Relaxed point defects in ZrMoO5 (C2/c)

Each is one defect in a periodic cell, named by the atoms that it adds and removes. Nearby atoms may have rearranged, and its site needn't be the most stable one. Unless it was free, the lattice is the bulk crystal's, which may come from another functional.

Mo in place of one Zr atom (Mo25O120Zr23, charge +1, atomic moments summing to 0.9 μB), relaxed in r2SCAN:
168
Lattice="-12.8221 0 -6.6644 0.8716 -8.1884 13.6574 0.8716 8.1884 13.6574" pbc="T T T"
Zr -6.413 0 -3.334
O -7.33 0.403 -1.613
Mo -11.462 0.937 -1.588
O -10.146 -0.035 -0.945
O -7.931 -2.1 -0.324
O -12.084 1.985 -0.314
Mo -0.003 -0.001 -0.003
Zr -8.254 -0.001 0.107
O -8.581 2.096 0.546
O -6.353 0.033 1.143
O -10.499 -4.059 1.222
O -10.5 4.125 1.207
O -0.831 -0.364 1.564
Mo -5.034 -0.961 1.745
O -9.184 -0.399 1.823
Mo -9.176 3.145 1.832
O -3.662 -0.002 2.326
O -7.881 -4.057 2.48
O -11.997 0.039 2.503
O -1.479 2.037 2.948
O -5.621 -1.997 3.045
O -9.765 2.098 3.124
Zr -5.974 -4.094 3.497
Zr -10.104 0 3.547
Zr -1.867 -0.005 3.483
Zr -5.975 4.094 3.497
O -2.142 -2.105 3.83
O -6.307 1.992 3.922
O -10.426 -2.099 3.985
O 0.062 -0.061 4.395
O -4.094 4.05 4.549
O -8.206 -0.049 4.577
Mo -2.754 -3.144 5.132
O -2.752 0.401 5.123
O -6.874 -3.68 5.224
Mo -6.899 0.944 5.207
O -6.924 4.484 5.208
Mo -11.014 -3.146 5.277
O -11.019 0.396 5.275
Mo -11.074 5.1 5.327
O -5.565 -0.033 5.832
O -9.689 -4.124 5.903
O -9.761 4.111 5.953
O -3.351 -2.082 6.408
O -7.463 -6.166 6.535
O -7.507 1.993 6.489
O -11.609 -2.096 6.562
O -11.68 6.18 6.596
Zr 0.437 -4.095 6.829
Zr 0.437 4.094 6.829
Zr -7.8 -4.061 6.949
Zr -3.711 -0.006 6.903
Zr -7.837 4.095 6.936
O 0.106 -1.995 7.256
O -4.02 2.087 7.31
O -8.145 -1.969 7.377
O -8.16 6.198 7.373
O -1.817 0.036 7.904
O -10.128 -8.163 7.97
O -5.914 -4.034 7.985
O -10.065 0.052 8.047
O -5.94 4.122 7.971
O -0.486 -4.499 8.548
Mo -0.491 -0.945 8.54
Mo -4.608 -5.04 8.607
O -4.621 -0.412 8.59
Mo -4.62 3.144 8.595
O -0.482 3.7 8.557
Mo -8.785 7.257 8.632
O -8.72 -4.481 8.664
Mo -8.746 -0.929 8.669
O -8.744 3.688 8.662
O -3.285 -4.064 9.236
O -3.308 4.13 9.227
O -7.456 -8.15 9.273
O -11.527 -4.101 9.288
O -7.423 0.051 9.303
O -11.568 4.135 9.329
O -1.082 -1.995 9.826
O -1.103 6.194 9.849
O -5.214 -6.089 9.887
O -9.341 -1.988 9.947
O -5.21 2.086 9.88
O -9.374 6.201 9.913
Zr -1.4 -4.097 10.276
Zr -5.539 -0.001 10.325
Zr -1.422 4.089 10.273
Zr -9.658 -4.09 10.377
Zr -9.679 4.097 10.373
O -1.708 -6.202 10.735
O -1.737 1.986 10.702
O -9.974 -6.196 10.802
O -5.869 -2.087 10.77
O -9.996 1.995 10.825
O -5.865 6.089 10.762
O 0.49 -4.136 11.32
O -3.654 -0.054 11.346
O -7.772 -4.131 11.424
O -7.794 4.065 11.414
O 0.45 4.098 11.359
O -3.623 8.149 11.376
Mo -2.296 -7.258 12.016
O -2.334 -3.692 11.989
Mo -2.332 0.927 11.981
O -2.358 4.48 11.986
Mo -6.47 5.04 12.043
O -10.597 -3.701 12.092
Mo -6.46 -3.144 12.054
O -6.456 0.411 12.06
Mo -10.586 0.943 12.111
O -10.592 4.495 12.103
O -1.013 -0.054 12.602
O -5.14 -4.123 12.679
O -9.26 -0.036 12.746
O -5.165 4.033 12.664
O -0.95 8.161 12.679
O -2.921 -6.2 13.276
O -7.059 -2.087 13.339
O -2.933 1.967 13.273
O -11.184 1.992 13.395
Zr -3.243 -4.096 13.715
Zr -7.366 0.006 13.748
Zr 0.872 -0.001 13.657
Zr -3.278 4.059 13.701
O 0.596 -6.181 14.05
O 0.53 2.095 14.087
O -3.615 6.165 14.114
O -3.571 -1.994 14.161
O -7.726 2.082 14.243
O -1.32 -4.112 14.699
O -1.389 4.123 14.746
O -5.512 0.032 14.819
Mo -0.005 -5.101 15.322
O -4.155 -4.487 15.442
Mo -4.179 -0.945 15.443
O -0.059 -0.397 15.375
Mo -0.064 3.145 15.373
O -4.204 3.68 15.426
O -8.323 -0.402 15.528
Mo -8.323 3.143 15.519
O -6.985 -4.05 16.103
O -2.872 0.047 16.074
O -11.138 0.059 16.258
O -4.771 -1.994 16.729
O -0.652 2.098 16.665
O -8.934 2.104 16.821
Zr -0.972 -0.001 17.103
Zr -9.209 0.004 17.168
O -1.313 -2.099 17.527
O -5.453 1.997 17.605
O -9.599 -2.039 17.701
O 0.92 -0.041 18.147
O -3.197 4.057 18.171
O -7.41 -0.001 18.321
Mo -1.902 -3.146 18.819
O -1.891 0.398 18.828
Mo -6.04 0.96 18.904
O -10.241 0.364 19.089
O -0.578 -4.126 19.444
O -0.578 4.058 19.429
O -4.722 -0.034 19.507
O -2.495 -2.097 20.106
Zr -2.821 0.001 20.544
O 1.009 -1.985 20.965
O -3.145 2.099 20.975
O -0.929 0.034 21.596
Mo 0.386 -0.939 22.24
O -3.745 -0.402 22.264
